Relaxed point defects in AlGa3N4 (Pmn21)

Each is one defect in a periodic cell, named by the atoms that it adds and removes. Nearby atoms may have rearranged, and its site needn't be the most stable one. Unless it was free, the lattice is the bulk crystal's, which may come from another functional.

Ga in place of one N atom (Al8Ga25N31, charge +3, atomic moments summing to 0.7 μB), loosely relaxed in r2SCAN:
64
Lattice="6.3244 5.4767 -5.1396 6.3244 -5.4767 -5.1396 -6.3244 5.4767 -5.1396" pbc="T T T"
N 6.325 4.555 -13.523
Ga 4.757 3.694 -12.822
Ga 7.891 3.693 -12.82
Al 3.129 6.364 -12.819
N 3.151 0.936 -10.946
N 6.324 0.867 -10.852
N 9.497 0.941 -10.947
N 4.764 3.695 -10.873
N 7.887 3.694 -10.87
N 3.144 6.398 -10.938
N 1.549 9.163 -10.879
N 1.498 3.697 -10.847
Ga 1.567 1.812 -10.252
Ga 4.71 1.855 -10.29
Ga 7.937 1.854 -10.288
Ga 3.148 4.587 -10.254
Al 6.324 4.56 -10.263
Ga 1.582 7.323 -10.266
Al -0.001 10.04 -10.264
Ga -0.069 4.441 -9.052
N 6.322 4.556 -8.377
N 3.152 -0.857 -8.302
N 9.495 -0.863 -8.313
N -1.638 1.734 -8.291
N 1.627 1.749 -8.295
N 4.657 1.853 -8.346
N 7.985 1.851 -8.344
N 3.1 4.603 -8.292
N -1.637 7.327 -8.309
N 1.635 7.328 -8.308
N 6.326 -0.911 -8.211
Ga 4.617 -1.921 -7.8
Ga 8.043 -1.935 -7.796
Ga 6.319 1.147 -7.832
Ga -0.002 0.872 -7.678
Al 3.186 0.899 -7.678
Ga 4.737 3.684 -7.687
Ga 7.903 3.681 -7.683
Al -3.132 6.378 -7.679
Al 3.131 6.382 -7.68
Ga 0.001 6.564 -7.657
Ga -1.753 3.462 -7.509
Ga 1.726 3.49 -7.538
Al 6.341 -0.826 -6.289
N 3.178 0.922 -5.799
N 6.324 0.952 -5.847
N 6.324 -4.606 -5.721
N 4.851 -1.764 -5.667
N -0.001 0.859 -5.733
N 4.775 3.687 -5.743
N -1.549 3.659 -5.628
N 1.543 3.663 -5.646
Ga 4.756 -3.669 -5.108
Ga 3.171 -0.886 -5.111
Ga -1.581 1.761 -5.101
Ga 1.579 1.767 -5.109
Ga 4.74 1.848 -5.128
Ga -3.199 4.606 -5.111
Al 0 4.572 -5.067
Ga 3.194 4.604 -5.121
N -1.624 1.743 -3.154
N 1.624 1.735 -3.163
N 3.224 -0.88 -3.147
Ga 0 0.877 -2.521

Ga in place of one N atom (Al8Ga25N31, charge +1, atomic moments summing to 0.7 μB), loosely relaxed in r2SCAN:
64
Lattice="6.3244 5.4767 -5.1396 6.3244 -5.4767 -5.1396 -6.3244 5.4767 -5.1396" pbc="T T T"
N 6.325 4.56 -13.526
Ga 4.728 3.741 -12.828
Ga 7.903 3.708 -12.818
N 3.162 0.914 -10.957
N 9.495 0.948 -10.96
N 1.618 3.622 -10.998
N 4.78 3.703 -10.877
N 7.892 3.704 -10.869
N 3.134 6.391 -10.937
N 1.545 9.166 -10.871
N 6.321 0.877 -10.839
Ga 1.582 1.814 -10.261
Ga 4.71 1.856 -10.299
Ga 7.93 1.855 -10.295
Ga 3.142 4.569 -10.254
Al 6.331 4.564 -10.262
Ga 1.568 7.319 -10.254
Al -0.003 10.043 -10.264
Ga -0.073 4.558 -8.761
N 9.478 -0.83 -8.355
N 4.664 1.843 -8.356
N 7.972 1.853 -8.352
N 6.316 4.55 -8.379
N 3.182 -0.872 -8.291
N -1.658 1.719 -8.281
N 1.665 1.663 -8.313
N 3.128 4.594 -8.294
N -1.71 7.419 -8.31
N 1.631 7.363 -8.298
N 6.339 -0.92 -8.188
Ga 4.661 -1.912 -7.757
Ga 8.046 -1.936 -7.821
Ga 6.319 1.089 -7.837
Ga -0.004 0.886 -7.694
Al 3.209 0.877 -7.678
Al 9.439 0.897 -7.687
Ga 4.733 3.672 -7.696
Ga 7.892 3.674 -7.68
Al -3.146 6.379 -7.693
Al 3.115 6.379 -7.692
Ga -0.068 6.594 -7.69
Ga 1.654 3.457 -7.634
Ga -1.706 3.495 -7.506
Al 6.405 -0.849 -6.093
N 6.327 0.986 -5.892
N 3.191 0.913 -5.799
N 4.78 3.69 -5.754
N 6.323 -4.605 -5.724
N 4.836 -1.787 -5.688
N -0.006 0.858 -5.743
N 1.548 3.654 -5.676
N -1.562 3.643 -5.588
Ga 3.183 4.602 -5.154
Ga 4.755 -3.66 -5.09
Ga 3.19 -0.894 -5.089
Ga -1.59 1.761 -5.096
Ga 1.584 1.771 -5.134
Ga 4.749 1.848 -5.122
Ga -3.19 4.595 -5.098
Al 0.002 4.564 -5.078
N 1.608 1.722 -3.196
N 3.17 -0.886 -3.135
N -1.63 1.742 -3.15
Ga -0.007 0.875 -2.529

Ga in place of one N atom (Al8Ga25N31, charge -1, atomic moments summing to 0.7 μB), loosely relaxed in r2SCAN:
64
Lattice="6.3244 5.4767 -5.1396 6.3244 -5.4767 -5.1396 -6.3244 5.4767 -5.1396" pbc="T T T"
N 6.24 4.431 -13.546
Ga 7.889 3.69 -12.859
Ga 4.683 3.601 -12.824
N 9.494 0.955 -10.957
N 1.543 3.733 -11.028
N 3.141 6.414 -10.961
N 6.319 0.889 -10.889
N 4.749 3.648 -10.873
N 7.862 3.676 -10.9
N 1.548 9.153 -10.872
Ga 1.596 1.805 -10.571
Ga 4.707 1.801 -10.278
Ga 7.904 1.827 -10.278
Al 0.032 4.561 -10.276
Ga 3.132 4.576 -10.278
Ga 1.579 7.31 -10.253
Al 6.302 4.507 -10.247
N 6.3 -0.895 -8.397
Ga 1.545 1.862 -8.366
N 6.335 4.489 -8.388
N -0.012 4.647 -8.389
N 3.208 -0.919 -8.324
N 9.5 -0.848 -8.317
N -1.698 1.794 -8.32
N 4.775 1.79 -8.317
N 7.941 1.803 -8.325
N 3.249 4.756 -8.335
N -1.638 7.276 -8.341
N 1.619 7.307 -8.303
Ga 7.901 -1.816 -7.814
Ga 4.788 -1.843 -7.682
Ga 6.373 0.902 -7.691
Al 9.451 0.915 -7.697
Ga -1.541 3.638 -7.715
Ga 7.914 3.637 -7.688
Ga 4.718 3.651 -7.713
Ga -0.021 6.437 -7.697
Al 3.191 6.478 -7.694
Ga -0.182 0.736 -7.595
Al 3.379 0.79 -7.605
Ga 1.652 3.914 -7.586
N -3.096 6.343 -5.961
N 6.274 -4.662 -5.891
N 3.212 0.878 -5.755
N -1.529 3.672 -5.76
N 4.769 3.667 -5.765
N 4.807 -1.813 -5.73
N 6.335 0.875 -5.746
N -0.084 0.806 -5.628
N 1.555 3.765 -5.626
Ga 1.558 1.826 -5.261
Ga -3.152 4.589 -5.154
Al 6.315 4.567 -5.151
Ga 4.789 -3.671 -5.128
Ga 3.168 -0.953 -5.116
Ga -1.619 1.84 -5.123
Ga 4.769 1.84 -5.125
Al -0.023 4.597 -5.124
Ga 3.201 4.617 -5.112
N 3.165 -0.918 -3.19
N -1.609 1.847 -3.19
N 1.614 1.789 -3.247
Ga -0.02 0.866 -2.677
Al 3.165 0.876 -2.672

Al in place of one N atom (Al9Ga24N31, charge +2), loosely relaxed in r2SCAN:
64
Lattice="6.3244 5.4767 -5.1396 6.3244 -5.4767 -5.1396 -6.3244 5.4767 -5.1396" pbc="T T T"
N 6.331 4.546 -13.525
Ga 4.751 3.711 -12.818
Ga 7.898 3.699 -12.813
N 3.153 0.935 -10.946
N 6.324 0.868 -10.87
N 9.501 0.951 -10.946
N 4.76 3.71 -10.862
N 7.9 3.706 -10.857
N 3.135 6.392 -10.93
N 1.554 9.171 -10.881
N 1.488 3.697 -10.848
Ga 7.923 1.85 -10.306
Ga 4.725 1.855 -10.314
Al 6.327 4.56 -10.251
Ga 1.583 7.33 -10.251
Al 0 10.041 -10.264
Ga 1.572 1.811 -10.237
Ga 3.13 4.584 -10.23
Al -0.219 4.49 -9.138
N 4.648 1.867 -8.363
N 7.99 1.861 -8.356
N 6.327 4.544 -8.366
N 9.474 -0.86 -8.317
N 3.169 -0.846 -8.286
N -1.656 1.664 -8.279
N 1.633 1.719 -8.29
N 3.043 4.594 -8.274
N -1.659 7.386 -8.302
N 1.657 7.374 -8.303
N 6.332 -0.915 -8.223
Ga 8.06 -1.964 -7.796
Ga 4.624 -1.923 -7.819
Ga 6.315 1.189 -7.848
Ga 0.003 6.468 -7.763
Ga 0.002 0.854 -7.683
Al 3.189 0.913 -7.674
Al 9.437 0.879 -7.674
Ga 4.698 3.693 -7.69
Ga 7.947 3.687 -7.684
Al -3.1 6.375 -7.679
Al 3.108 6.381 -7.679
Ga 1.532 3.508 -7.576
Ga -1.588 3.41 -7.486
Al 6.376 -0.805 -6.348
N 6.326 0.965 -5.874
N 3.186 0.923 -5.792
N 6.326 -4.603 -5.715
N -0.001 0.856 -5.727
N 4.774 3.697 -5.748
N 4.918 -1.726 -5.587
N -1.551 3.643 -5.582
N 1.538 3.661 -5.643
Ga 4.76 -3.674 -5.081
Ga 3.185 -0.88 -5.091
Ga -1.587 1.747 -5.087
Ga 1.582 1.774 -5.115
Ga 4.741 1.863 -5.113
Ga -3.189 4.603 -5.106
Al 0.002 4.58 -5.07
Ga 3.18 4.602 -5.131
N 1.63 1.709 -3.164
N 3.304 -0.897 -3.125
N -1.621 1.73 -3.133
Ga 0.007 0.863 -2.511

Al in place of one N atom (Al9Ga24N31, charge +4), loosely relaxed in r2SCAN:
64
Lattice="6.3244 5.4767 -5.1396 6.3244 -5.4767 -5.1396 -6.3244 5.4767 -5.1396" pbc="T T T"
N 6.333 4.609 -13.544
Ga 4.724 3.728 -12.831
Ga 7.887 3.685 -12.839
N 9.444 0.96 -11.018
N 3.087 6.41 -11.003
N 6.308 0.868 -10.887
N 4.737 3.708 -10.884
N 7.817 3.69 -10.899
N 1.492 3.757 -10.938
N 1.483 9.162 -10.879
N 3.081 0.965 -10.749
Ga 1.389 1.934 -10.567
Ga 4.803 1.885 -10.326
Ga 7.892 1.853 -10.337
Ga 3.129 4.603 -10.291
Al 6.284 4.579 -10.293
Ga 1.505 7.307 -10.313
Al 2.86 1.089 -8.629
N 6.276 -0.899 -8.418
N 9.467 -0.829 -8.357
N -1.617 1.863 -8.378
N 7.991 1.874 -8.381
N 6.275 4.518 -8.406
N -0.035 4.57 -8.408
N 1.574 7.308 -8.362
N 3.182 -0.759 -8.273
N 4.62 1.726 -8.272
N 3.12 4.567 -8.342
N -1.64 7.326 -8.213
Ga 4.763 -1.987 -7.862
Ga 6.474 0.955 -7.858
Ga 7.896 -1.776 -7.765
Al 3.095 6.371 -7.755
Ga -0.046 0.929 -7.725
Al 9.492 0.94 -7.745
Ga 4.698 3.639 -7.678
Ga -1.61 3.681 -7.705
Ga 1.537 3.688 -7.707
Ga 7.857 3.682 -7.683
Al -3.201 6.434 -7.655
Ga -0.011 6.404 -7.699
Al 4.372 0.214 -6.853
N 4.689 -1.63 -5.868
N 6.125 0.864 -5.867
N 6.214 -4.576 -5.807
N -0.01 0.888 -5.786
N -1.574 3.67 -5.753
N 1.519 3.667 -5.768
N 3.16 0.927 -5.702
N 4.742 3.717 -5.739
Ga 4.654 -3.59 -5.195
Ga -1.629 1.8 -5.215
Ga -3.193 4.485 -5.179
Al -0.03 4.561 -5.177
Ga 3.13 4.625 -5.169
Al 6.291 -0.881 -5.136
Ga 1.558 1.836 -5.137
Al 6.276 4.605 -5.145
Ga 2.999 -0.902 -4.986
Ga 4.671 1.971 -4.983
N -1.673 1.724 -3.266
N 3.122 -0.828 -3.079
N 1.576 1.821 -3.146
Ga -0.051 0.859 -2.635

Al in place of one N atom (Al9Ga24N31, charge +6), loosely relaxed in r2SCAN:
64
Lattice="6.3244 5.4767 -5.1396 6.3244 -5.4767 -5.1396 -6.3244 5.4767 -5.1396" pbc="T T T"
N 6.335 4.543 -13.55
Ga 7.886 3.656 -12.897
Ga 4.786 3.696 -12.827
Al 3.176 6.33 -12.808
N 3.177 0.884 -10.905
N 9.515 0.995 -10.929
N 1.649 3.606 -10.944
N 4.772 3.626 -10.894
N 7.735 3.563 -10.945
N 3.166 6.378 -10.935
N 1.563 9.127 -10.878
N 6.328 0.816 -10.783
Al 6.286 4.545 -10.281
Ga 3.165 4.56 -10.278
Ga 1.598 7.264 -10.252
Al 0.051 10.113 -10.283
Ga 1.609 1.822 -10.233
Ga 4.712 1.816 -10.224
Ga 7.932 1.78 -10.208
N 6.393 4.579 -8.406
N -1.552 7.081 -8.409
N 3.16 -0.883 -8.268
N 9.555 -0.894 -8.349
N -1.592 1.764 -8.28
N 1.65 1.778 -8.267
N 4.709 1.837 -8.267
N 7.982 1.806 -8.27
N 3.161 4.625 -8.323
N 1.642 7.26 -8.31
N 6.369 -0.947 -8.155
Ga 4.665 -1.899 -7.759
Ga 8.1 -1.946 -7.775
Ga 6.328 1.008 -7.759
Ga 4.802 3.724 -7.768
Ga 0.027 0.873 -7.668
Al 3.211 0.879 -7.667
Ga 7.882 3.641 -7.672
Al 3.182 6.388 -7.665
Al -3.177 6.378 -7.608
Ga -1.836 3.396 -7.453
Ga 1.905 3.481 -7.539
Ga 0.087 6.707 -7.466
Al 6.452 -0.989 -6.104
N 4.809 3.849 -5.824
N 6.356 -4.55 -5.718
N 0.03 0.836 -5.736
N 3.275 0.857 -5.726
N 1.585 3.655 -5.677
N 4.794 -1.691 -5.614
N 6.24 0.807 -5.626
N -1.525 3.635 -5.63
Ga 2.922 -1.067 -5.288
Ga 4.765 2.124 -5.294
Ga 4.791 -3.632 -5.083
Ga -1.556 1.736 -5.075
Ga 1.595 1.755 -5.096
Ga -3.174 4.567 -5.08
Ga 3.198 4.671 -5.131
Al 0.028 4.513 -5.037
Al 4.761 -0.007 -4.448
N 3.368 -0.838 -3.268
N 1.662 1.734 -3.178
N -1.592 1.768 -3.133
Ga 0.032 0.905 -2.52

Al in place of one N atom (Al9Ga24N31, charge -2), loosely relaxed in r2SCAN:
64
Lattice="6.3244 5.4767 -5.1396 6.3244 -5.4767 -5.1396 -6.3244 5.4767 -5.1396" pbc="T T T"
N 6.238 4.444 -13.547
Ga 7.902 3.725 -12.858
Ga 4.682 3.624 -12.818
N 1.544 3.751 -11.06
N 9.493 0.958 -10.958
N 3.141 6.416 -10.956
N 6.315 0.894 -10.88
N 4.745 3.646 -10.867
N 7.865 3.677 -10.895
N 1.55 9.155 -10.865
Ga 1.574 1.818 -10.567
Ga 4.69 1.796 -10.256
Ga 7.903 1.828 -10.272
Al 6.301 4.505 -10.25
Al 0.037 4.56 -10.267
Ga 3.126 4.573 -10.273
Ga 1.584 7.314 -10.24
N 6.306 -0.904 -8.398
Al 1.579 1.845 -8.35
N 6.327 4.47 -8.393
N -0.065 4.72 -8.394
N 3.255 -0.966 -8.315
N 9.5 -0.841 -8.328
N -1.763 1.808 -8.324
N 4.82 1.773 -8.305
N 7.937 1.801 -8.322
N 3.234 4.758 -8.333
N -1.645 7.308 -8.331
N 1.619 7.324 -8.293
Ga 7.909 -1.827 -7.844
Ga 4.81 -1.869 -7.672
Ga 6.387 0.891 -7.682
Al 9.429 0.913 -7.691
Ga -1.539 3.64 -7.716
Ga 4.697 3.629 -7.716
Ga 7.908 3.632 -7.681
Ga -0.032 6.476 -7.684
Al 3.187 6.477 -7.693
Ga -0.207 0.794 -7.616
Al 3.39 0.773 -7.594
Ga 1.58 3.913 -7.615
N -3.097 6.343 -5.979
N -1.529 3.673 -5.76
N 4.77 3.665 -5.766
N 4.823 -1.83 -5.722
N 3.266 0.845 -5.712
N 6.353 0.876 -5.739
N -0.091 0.801 -5.626
N 1.552 3.771 -5.625
Ga 1.584 1.809 -5.332
Al 6.314 4.57 -5.151
Ga 4.802 -3.683 -5.116
Ga 3.183 -0.971 -5.103
Ga -1.615 1.842 -5.122
Ga 4.788 1.838 -5.112
Ga -3.15 4.603 -5.137
Al -0.024 4.597 -5.123
Ga 3.199 4.616 -5.126
N 1.616 1.781 -3.277
N 3.154 -0.925 -3.18
N -1.603 1.828 -3.192
Ga -0.013 0.85 -2.703
Al 3.166 0.877 -2.688
N -0.06 0.8 -0.78

Al in place of one N atom (Al9Ga24N31, charge -4), loosely relaxed in r2SCAN:
64
Lattice="6.3244 5.4767 -5.1396 6.3244 -5.4767 -5.1396 -6.3244 5.4767 -5.1396" pbc="T T T"
N 6.324 4.287 -13.581
Ga 4.696 3.583 -12.835
Ga 7.953 3.583 -12.835
Al 3.229 6.377 -12.843
N 3.091 0.972 -10.963
N 9.556 0.97 -10.964
N 1.619 3.744 -11.035
N 3.174 6.42 -10.968
N 4.779 3.692 -10.892
N 7.872 3.692 -10.892
N 1.549 9.115 -10.894
N 6.325 0.99 -10.788
Ga 4.7 1.838 -10.272
Ga 7.949 1.838 -10.273
Ga 1.414 1.887 -10.332
Al 6.325 4.51 -10.25
Ga 3.152 4.597 -10.275
Ga 1.574 7.261 -10.264
Al 0.001 4.5 -10.232
Al -0.002 2.706 -8.511
N 6.324 -0.871 -8.434
N 6.324 4.458 -8.405
N 3.135 -0.862 -8.319
N 9.514 -0.861 -8.32
N -1.489 1.474 -8.345
N 1.489 1.477 -8.339
N 4.626 1.803 -8.314
N 8.022 1.804 -8.314
N 3.287 4.688 -8.334
N -1.686 7.289 -8.331
N 1.685 7.288 -8.331
Ga 4.748 -1.785 -7.799
Ga 7.901 -1.784 -7.799
Ga -0.001 6.186 -7.806
Al 3.096 0.899 -7.701
Ga 6.325 0.937 -7.745
Ga 4.724 3.629 -7.693
Ga 7.925 3.629 -7.692
Al 3.219 6.438 -7.707
Ga 0.001 0.491 -7.598
Ga -1.472 4.231 -7.59
Ga 1.472 4.231 -7.593
N 4.706 -1.737 -5.893
N 3.152 0.942 -5.827
N 6.325 0.872 -5.804
N 4.775 3.637 -5.755
N -0.001 0.822 -5.685
N -1.61 3.745 -5.601
N 1.609 3.746 -5.604
Ga 4.908 -3.594 -5.194
Ga -1.587 1.872 -5.175
Ga 1.587 1.872 -5.176
Al 6.324 4.487 -5.171
Al -0.001 4.644 -5.187
Ga 3.174 -0.881 -5.134
Ga 4.751 1.783 -5.124
Ga -3.231 4.632 -5.108
Ga 3.231 4.63 -5.108
N 3.037 -0.788 -3.193
N -1.583 1.822 -3.212
N 1.583 1.824 -3.214
Ga 0 0.842 -2.664
Al 3.104 0.962 -2.566
N 0 0.695 -0.77

Al in place of one N atom (Al9Ga24N31, charge +3, atomic moments summing to 0.6 μB), loosely relaxed in r2SCAN:
64
Lattice="6.3244 5.4767 -5.1396 6.3244 -5.4767 -5.1396 -6.3244 5.4767 -5.1396" pbc="T T T"
N 6.315 4.643 -13.542
Ga 7.869 3.692 -12.873
Ga 4.715 3.72 -12.833
N 3.183 0.904 -11.032
N 9.465 0.971 -11.011
N 3.078 6.395 -10.998
N 6.298 0.885 -10.882
N 1.501 3.663 -10.907
N 4.724 3.678 -10.88
N 7.793 3.69 -10.933
N 1.498 9.176 -10.883
Ga 1.59 1.799 -10.357
Ga 7.891 1.858 -10.358
Ga 4.705 1.828 -10.302
Al 0.008 4.547 -10.261
Ga 3.106 4.568 -10.289
Al 6.26 4.561 -10.29
Ga 1.518 7.323 -10.314
N 6.226 -0.876 -8.367
N -1.628 1.873 -8.377
N 8.015 1.898 -8.396
N 6.28 4.524 -8.405
N -0.047 4.581 -8.398
N 1.57 7.306 -8.363
N 9.447 -0.83 -8.33
N 3.173 -0.75 -8.273
N 4.613 1.731 -8.267
N 3.077 4.546 -8.327
N -1.633 7.343 -8.322
Al 2.724 1.174 -8.019
Ga 4.702 -2.029 -7.888
Ga 6.489 1.015 -7.889
Ga 7.875 -1.808 -7.723
Al 9.493 0.94 -7.74
Ga -0.047 0.986 -7.695
Ga -1.633 3.7 -7.707
Ga 4.692 3.657 -7.7
Ga 7.88 3.714 -7.693
Al 3.084 6.347 -7.748
Ga -0.038 6.414 -7.705
Ga 1.479 3.657 -7.639
Al 4.55 0.115 -6.886
N 4.703 -1.636 -5.882
N 6.152 0.841 -5.88
N 3.143 0.945 -5.935
N 6.282 -4.55 -5.8
N -0.036 0.87 -5.755
N 4.743 3.75 -5.757
N -1.589 3.667 -5.744
N 1.505 3.717 -5.694
Ga 4.708 -3.601 -5.198
Ga -1.645 1.797 -5.211
Ga 1.522 1.86 -5.158
Ga -3.191 4.598 -5.16
Al 6.289 4.635 -5.15
Ga 2.992 -0.911 -5.086
Ga 4.688 1.986 -5.076
Al -0.059 4.585 -5.146
Ga 3.126 4.64 -5.138
N -1.674 1.685 -3.261
N 3.122 -0.819 -3.196
N 1.581 1.824 -3.218
Ga -0.012 0.871 -2.61
Al 3.141 0.961 -2.612

Al in place of one N atom (Al9Ga24N31, charge +1, atomic moments summing to 0.6 μB), loosely relaxed in r2SCAN:
64
Lattice="6.3244 5.4767 -5.1396 6.3244 -5.4767 -5.1396 -6.3244 5.4767 -5.1396" pbc="T T T"
N 6.33 4.56 -13.517
Ga 4.746 3.719 -12.824
Ga 7.897 3.696 -12.812
N 9.506 0.958 -10.951
N 3.156 0.924 -10.95
N 6.324 0.868 -10.856
N 1.57 3.657 -10.946
N 4.778 3.704 -10.873
N 7.902 3.704 -10.862
N 3.134 6.391 -10.931
N 1.543 9.165 -10.864
Ga 4.722 1.852 -10.315
Ga 7.924 1.85 -10.305
Al 6.333 4.563 -10.253
Al -0.003 10.043 -10.254
Ga 1.581 1.816 -10.24
Ga 3.147 4.576 -10.234
Ga 1.575 7.32 -10.242
Al -0.201 4.451 -9.006
N 4.654 1.854 -8.363
N 7.979 1.853 -8.355
N 6.314 4.546 -8.37
N 3.175 -0.858 -8.274
N 9.482 -0.844 -8.342
N -1.666 1.689 -8.265
N 1.656 1.691 -8.295
N 3.132 4.603 -8.284
N -1.687 7.396 -8.3
N 1.648 7.365 -8.295
N 6.34 -0.915 -8.204
Ga 6.314 1.145 -7.854
Ga 8.073 -1.958 -7.812
Ga 4.648 -1.914 -7.799
Ga -0.03 6.454 -7.754
Ga -0.001 0.886 -7.683
Al 3.197 0.9 -7.671
Al 9.437 0.887 -7.678
Ga 1.567 3.537 -7.654
Ga 4.718 3.683 -7.691
Ga 7.896 3.676 -7.673
Al -3.133 6.373 -7.687
Al 3.12 6.38 -7.686
Ga -1.67 3.494 -7.495
Al 6.411 -0.82 -6.276
N 6.331 0.974 -5.888
N 3.193 0.916 -5.792
N 6.326 -4.603 -5.716
N -0.002 0.858 -5.729
N 1.546 3.664 -5.674
N 4.781 3.69 -5.747
N 4.926 -1.73 -5.566
N -1.566 3.645 -5.566
Ga 4.761 -3.668 -5.065
Ga 3.184 -0.882 -5.067
Ga -1.59 1.758 -5.094
Ga 1.587 1.785 -5.139
Ga 4.749 1.851 -5.109
Ga -3.196 4.6 -5.093
Al 0.004 4.569 -5.087
Ga 3.181 4.602 -5.15
N 1.615 1.718 -3.19
N 3.159 -0.887 -3.116
N -1.62 1.743 -3.135
Ga 0.002 0.868 -2.52

Al in place of one N atom (Al9Ga24N31, charge +5, atomic moments summing to 0.5 μB), loosely relaxed in r2SCAN:
64
Lattice="6.3244 5.4767 -5.1396 6.3244 -5.4767 -5.1396 -6.3244 5.4767 -5.1396" pbc="T T T"
N 6.339 4.53 -13.549
Ga 7.884 3.645 -12.869
Ga 4.797 3.656 -12.837
Al 3.181 6.348 -12.806
N 1.655 3.604 -10.961
N 3.171 0.89 -10.916
N 9.517 0.984 -10.93
N 4.784 3.631 -10.897
N 7.792 3.608 -10.916
N 3.154 6.377 -10.931
N 1.562 9.125 -10.885
N 6.339 0.832 -10.76
Ga 1.59 1.82 -10.252
Al 6.299 4.546 -10.276
Ga 3.172 4.557 -10.279
Al 0.035 10.078 -10.286
Ga 4.719 1.82 -10.239
Ga 7.945 1.811 -10.215
Ga 1.587 7.269 -10.244
N 6.381 4.569 -8.395
N -1.56 7.094 -8.388
N 3.144 -0.868 -8.278
N 9.568 -0.887 -8.349
N -1.592 1.778 -8.276
N 1.613 1.804 -8.293
N 4.698 1.833 -8.284
N 7.981 1.807 -8.272
N 3.155 4.622 -8.32
N 1.641 7.26 -8.297
N 6.367 -0.94 -8.146
Ga 4.649 -1.884 -7.759
Ga 8.112 -1.943 -7.786
Ga 6.322 1.028 -7.756
Ga 0.015 0.859 -7.68
Al 3.173 0.911 -7.698
Ga 7.919 3.65 -7.686
Ga 4.782 3.705 -7.745
Al 3.185 6.388 -7.668
Ga 1.787 3.546 -7.582
Al -3.182 6.38 -7.627
Ga -1.682 3.461 -7.475
Ga 0.111 6.545 -7.485
Al 6.457 -0.988 -6.133
N 3.191 0.911 -5.793
N 4.801 3.775 -5.799
N 6.339 -4.573 -5.724
N 0.004 0.839 -5.741
N 1.564 3.677 -5.681
N 4.809 -1.689 -5.61
N 6.247 0.795 -5.62
N -1.521 3.646 -5.611
Ga 2.977 -0.952 -5.277
Ga 4.698 2.021 -5.272
Ga 4.784 -3.628 -5.081
Ga -1.575 1.747 -5.084
Ga 1.563 1.781 -5.125
Ga -3.181 4.564 -5.092
Ga 3.203 4.651 -5.14
Al 0.025 4.533 -5.01
Al 4.989 -0.144 -4.238
N 3.351 -0.839 -3.249
N 1.65 1.737 -3.196
N -1.597 1.779 -3.137
Ga 0.022 0.9 -2.527

Al in place of one N atom (Al9Ga24N31, charge -1, atomic moments summing to 0.5 μB), relaxed in r2SCAN:
64
Lattice="6.3244 5.4767 -5.1396 6.3244 -5.4767 -5.1396 -6.3244 5.4767 -5.1396" pbc="T T T"
N 6.236 4.425 -13.548
Ga 7.887 3.691 -12.859
Ga 4.681 3.6 -12.822
N 9.493 0.956 -10.957
N 1.541 3.744 -11.042
N 3.14 6.417 -10.962
N 6.319 0.89 -10.889
N 4.747 3.647 -10.872
N 7.86 3.675 -10.901
N 1.548 9.154 -10.871
Ga 1.595 1.805 -10.603
Ga 4.704 1.8 -10.279
Ga 7.903 1.827 -10.277
Al 0.032 4.564 -10.277
Ga 3.13 4.578 -10.279
Ga 1.579 7.311 -10.252
Al 6.301 4.502 -10.245
N 6.295 -0.891 -8.396
Al 1.537 1.871 -8.386
N 6.334 4.482 -8.388
N -0.014 4.651 -8.39
N 3.211 -0.928 -8.324
N 9.503 -0.845 -8.317
N -1.699 1.795 -8.319
N 4.78 1.789 -8.317
N 7.944 1.803 -8.326
N 3.253 4.765 -8.336
N -1.638 7.277 -8.342
N 1.617 7.307 -8.303
Ga 7.901 -1.808 -7.827
Ga 4.792 -1.847 -7.678
Ga 6.379 0.905 -7.69
Al 9.451 0.917 -7.697
Ga -1.541 3.638 -7.714
Ga 4.714 3.65 -7.713
Ga 7.913 3.636 -7.685
Ga -0.022 6.439 -7.697
Al 3.19 6.482 -7.693
Ga -0.181 0.731 -7.582
Al 3.414 0.765 -7.583
Ga 1.654 3.921 -7.573
N -3.088 6.338 -5.974
N -1.529 3.672 -5.761
N 4.767 3.667 -5.766
N 4.808 -1.813 -5.728
N 3.214 0.874 -5.741
N 6.335 0.878 -5.745
N -0.089 0.804 -5.612
N 1.553 3.769 -5.61
Ga 1.556 1.826 -5.26
Ga -3.152 4.591 -5.154
Al 6.313 4.568 -5.153
Ga 4.791 -3.673 -5.128
Ga 3.166 -0.961 -5.112
Ga -1.623 1.843 -5.122
Ga 4.772 1.844 -5.121
Al -0.028 4.6 -5.122
Ga 3.204 4.62 -5.11
N 3.164 -0.922 -3.19
N -1.611 1.849 -3.191
N 1.613 1.789 -3.243
Ga -0.026 0.861 -2.689
Al 3.167 0.872 -2.681
N -0.058 0.809 -0.764
